Crystal record: CaCu2P2 (P-3m1)

CaCu2P2 was modelled from CaMg2P2 (P-3m1; itself a constructed crystal) by replacing Mg by Cu.

VASP relaxed the cell in r2SCAN, with PBE PAW potentials (P, Ca_sv, Cu), a 500 eV cutoff, Gaussian smearing of 0.1 eV. A copy was also relaxed with PBEsol (Quantum ESPRESSO) and the machine-learned potential PET-OMAD-S.

Computing times, on virtual CPUs of a shared Intel Xeon server
Method | k-points | One run
r2SCAN (VASP) | 11×11×6 | not given
PBEsol (Quantum ESPRESSO) | 11×11×6 | 3.3 min on 2 CPUs
HSE06 (VASP) | 6×6×3 | not given
PET-OMAD-S | n/a | under 1 s on 1 CPU
One run is the wall time to compute the 5-atom cell from scratch, at fixed geometry with those k-points, plus any analysis of its bands, orbitals and charges, which differs between methods.

r2SCAN: r2SCAN wasn't tried, as PBEsol gave no value, with this reason: “The thermal expansion follows from the elastic constants, which in this metal change too much with the k-mesh or smearing.” The formation energy's elemental references include orthorhombic P. The density of states is a broadened average over interpolated bands, and can be 20% or more from the value at the Fermi level itself.

Trigonal, P-3m1 (No. 164), with a = 3.850 Å, c = 6.744 Å
Cu 2d (1/3, 2/3, 0.379)
P 2d (2/3, 1/3, 0.278)
Ca 1a (0, 0, 0)

Property | r2SCAN | PBEsol | PET-OMAD-S
Formation energy (eV/atom) | −0.570 | −0.521 | −0.521
Volume per atom (Å³) | 17.31 | 16.77 | 16.83
Bulk modulus (GPa) | n/a | 90 | 81
Density of states at E_F (states/eV per atom) | 0.66 | 0.69 | n/a
Highest phonon at Γ (cm⁻¹) | n/a | 322 | 314

It has no band gap in r2SCAN, and the states at the Fermi level are mainly Cu d and P p.

At 0 K, PBEsol finds no imaginary vibration at the zone centre.